Relaxed structures: P63/mmc Re(10-11) on I-4 Ni3P(110)

6 cells of Re(10-11) on 3 of Ni3P(110), with [1-10-1] along [1-1-1]; the film is strained by +1.7% and −4.3% in the plane and +1.5% along its normal. The learned potential PET-MAD placed the film on the substrate, for up to three pairs of terminations. DFT then relaxed up to 6 Å on each side of the interface, with the rest of the substrate held and the rest of the film rigid, and the same atoms of each slab alone.

The interface (Ni72P24Re72), relaxed in r2SCAN+rVV10:
168
Lattice="-2.1585 6.2539 0 -10.7924 -6.2539 0 0 0 38.4" pbc="T T F"
Ni -10.772 -3.299 7.501
Ni -6.455 -3.299 7.501
Ni -11.756 -0.89 7.457
Ni -7.439 -0.89 7.457
Ni -3.122 -0.89 7.457
Ni -4.296 2.955 7.501
P -9.606 -1.519 7.628
P -5.288 -1.519 7.628
P -3.13 4.735 7.628
Ni -9.69 0.662 7.737
Ni -5.373 0.662 7.737
Ni -1.056 0.662 7.737
P -9.674 -5.053 8.051
P -7.516 1.201 8.051
P -3.199 1.2 8.051
Ni -8.537 -3.221 8.531
Ni -6.378 3.033 8.531
Ni -2.061 3.033 8.531
Ni -8.626 -0.668 9.525
Ni -4.309 -0.668 9.525
Ni -2.15 5.585 9.525
Ni -10.809 -1.93 9.584
Ni -6.492 -1.93 9.584
Ni -4.333 4.324 9.584
Ni -10.803 -4.321 9.888
Ni -8.645 1.933 9.888
Ni -4.328 1.933 9.888
Ni -10.806 0.707 10.016
Ni -6.489 0.707 10.016
Ni -2.172 0.707 10.016
Ni -8.592 -2.913 10.917
Ni -6.433 3.34 10.917
Ni -2.116 3.341 10.917
P -9.798 -1.033 11.248
P -5.481 -1.033 11.248
P -3.323 5.221 11.248
P -9.635 -4.612 11.778
Ni -11.951 -0.632 11.826
Ni -7.634 -0.632 11.826
Ni -3.317 -0.632 11.826
P -7.477 1.642 11.778
P -3.16 1.642 11.778
Ni -10.813 -2.801 12.145
Ni -6.497 -2.801 12.145
Ni -4.338 3.453 12.145
Ni -9.612 1.045 12.203
Ni -5.295 1.045 12.203
Ni -0.979 1.045 12.203
Ni -8.653 -3.439 13.523
Ni -9.63 -1.026 13.524
Ni -5.315 -1.03 13.505
Ni -6.492 2.82 13.504
Ni -2.155 2.805 13.526
Ni -3.122 5.208 13.506
Ni -9.787 -5.61 13.908
P -11.778 -1.64 13.924
P -7.491 -1.616 13.906
P -3.156 -1.625 13.886
Ni -7.67 0.669 13.896
Ni -3.333 0.66 13.898
P -5.455 1.047 14.477
P -1.128 1.042 14.475
P -9.8 1.067 14.505
Ni -4.271 2.926 14.743
Ni -10.737 -3.338 14.808
Ni -6.451 -3.312 14.767
Ni -2.144 -0.673 15.649
Ni -4.382 -1.881 15.73
Ni -10.773 -0.685 15.717
Ni -6.498 -0.641 15.669
Ni -8.663 -1.943 15.78
Ni -2.188 4.322 15.769
Ni -6.579 2.031 15.984
Ni -2.2 1.942 16.102
Ni -8.673 -4.311 16.204
Ni -10.773 -5.569 16.324
Ni -8.662 0.663 16.336
Ni -4.381 0.753 16.355
Ni -6.457 -2.941 17.126
Ni -4.281 3.282 17.073
Ni -10.727 -2.861 17.155
P -3.287 -1.087 17.453
P -7.645 -1.014 17.534
P -11.948 -1.028 17.557
Ni -5.448 -0.753 18.004
Ni -7.114 1.073 18.13
P -9.579 1.631 18.107
P -0.932 1.65 18.084
Ni -3.33 5.558 18.089
Ni -6.457 3.393 18.174
Ni -2.194 3.38 18.177
Ni -8.646 -2.77 18.308
Ni -9.883 -0.616 18.297
Ni -2.963 0.953 18.3
Ni -9.684 -5.196 18.521
P -5.046 1.71 18.469
Re -6.311 -2.496 19.789
Re -10.988 -3.066 20.015
Re -3.311 -1.07 19.991
Re -8.437 0.83 20.197
Re -6.001 -0.036 20.296
Re -2.905 4.254 20.274
Re -8.394 -4.106 20.416
Re -1.214 0.58 20.381
Re -11.523 -0.494 20.503
Re -8.946 -1.598 20.6
Re -3.732 1.6 20.561
Re -6.318 2.616 20.554
Re -10.287 -4.746 22.2
Re -4.939 -1.649 22.206
Re -1.97 2.558 22.215
Re -4.567 3.608 22.215
Re -7.408 -0.587 22.41
Re -9.944 0.415 22.426
Re -2.868 -0.029 22.508
Re -10.741 -2.104 22.554
Re -5.347 1.076 22.625
Re -7.899 2.059 22.582
Re -2.46 5.254 22.562
Re -8.236 -3.096 22.759
Re -11.6 -0.049 24.448
Re -1.149 1.001 24.383
Re -3.622 2.052 24.405
Re -6.138 3.068 24.409
Re -6.457 -2.142 24.47
Re -9.048 -1.082 24.502
Re -9.877 -3.667 24.741
Re -4.436 -0.497 24.701
Re -6.979 0.523 24.745
Re -1.564 3.675 24.719
Re -4.09 4.706 24.711
Re -9.498 1.554 24.796
Re -8.134 -2.691 26.555
Re -10.652 -1.649 26.555
Re -2.737 0.436 26.555
Re -5.256 1.478 26.555
Re -7.774 2.521 26.555
Re -2.378 5.648 26.555
Re -11.476 -4.178 26.884
Re -6.08 -1.051 26.884
Re -8.598 -0.008 26.884
Re -11.117 1.034 26.884
Re -3.202 3.119 26.884
Re -5.72 4.161 26.884
Re -9.769 -3.178 28.749
Re -4.373 -0.051 28.749
Re -6.891 0.992 28.749
Re -9.409 2.034 28.749
Re -1.495 4.119 28.749
Re -4.013 5.161 28.749
Re -10.588 -5.73 28.997
Re -5.191 -2.603 28.997
Re -7.71 -1.561 28.997
Re -10.228 -0.519 28.997
Re -2.313 1.566 28.997
Re -4.832 2.608 28.997
Re -8.942 -4.746 30.816
Re -11.46 -3.703 30.816
Re -3.546 -1.619 30.816
Re -6.064 -0.576 30.816
Re -8.582 0.466 30.816
Re -3.186 3.593 30.816
Re -6.683 -3.136 31.064
Re -9.201 -2.094 31.064
Re -11.719 -1.052 31.064
Re -1.286 -0.009 31.064
Re -3.805 1.033 31.064
Re -6.323 2.075 31.064

The strained slab of P63/mmc Re(10-11) alone (Re72), relaxed in r2SCAN+rVV10:
72
Lattice="-2.1585 6.2539 0 -10.7924 -6.2539 0 0 0 24" pbc="T T F"
Re -8.726 -4.117 6.588
Re -11.244 -3.074 6.588
Re -3.329 -0.99 6.588
Re -5.848 0.053 6.588
Re -8.366 1.095 6.588
Re -2.97 4.222 6.588
Re -6.443 -2.511 6.826
Re -8.961 -1.469 6.826
Re -11.479 -0.426 6.826
Re -1.047 0.616 6.826
Re -3.565 1.658 6.826
Re -6.083 2.701 6.826
Re -10.232 -4.653 8.679
Re -4.836 -1.526 8.679
Re -7.355 -0.484 8.679
Re -9.873 0.558 8.679
Re -1.958 2.643 8.679
Re -4.476 3.685 8.679
Re -8.185 -3.052 8.899
Re -10.703 -2.009 8.899
Re -2.789 0.075 8.899
Re -5.307 1.118 8.899
Re -7.825 2.16 8.899
Re -2.429 5.287 8.899
Re -6.466 -2.053 10.784
Re -8.984 -1.011 10.784
Re -11.502 0.031 10.784
Re -1.069 1.073 10.784
Re -3.588 2.116 10.784
Re -6.106 3.158 10.784
Re -9.799 -3.546 11.079
Re -4.403 -0.42 11.079
Re -6.921 0.623 11.079
Re -9.44 1.665 11.079
Re -1.525 3.75 11.079
Re -4.043 4.792 11.079
Re -8.083 -2.602 12.899
Re -10.601 -1.56 12.899
Re -2.687 0.525 12.899
Re -5.205 1.567 12.899
Re -7.723 2.61 12.899
Re -2.327 5.737 12.899
Re -8.908 -5.131 13.227
Re -11.426 -4.089 13.227
Re -3.511 -2.004 13.227
Re -6.03 -0.962 13.227
Re -8.548 0.081 13.227
Re -3.152 3.208 13.227
Re -7.2 -4.131 15.093
Re -9.719 -3.089 15.093
Re -12.237 -2.046 15.093
Re -1.804 -1.004 15.093
Re -4.322 0.038 15.093
Re -6.84 1.081 15.093
Re -10.537 -5.641 15.341
Re -5.141 -2.514 15.341
Re -7.659 -1.472 15.341
Re -10.178 -0.43 15.341
Re -2.263 1.655 15.341
Re -4.781 2.697 15.341
Re -8.891 -4.657 17.16
Re -11.409 -3.614 17.16
Re -3.495 -1.53 17.16
Re -6.013 -0.487 17.16
Re -8.532 0.555 17.16
Re -3.135 3.682 17.16
Re -6.632 -3.047 17.409
Re -9.15 -2.005 17.409
Re -11.669 -0.963 17.409
Re -1.236 0.08 17.409
Re -3.754 1.122 17.409
Re -6.272 2.164 17.409
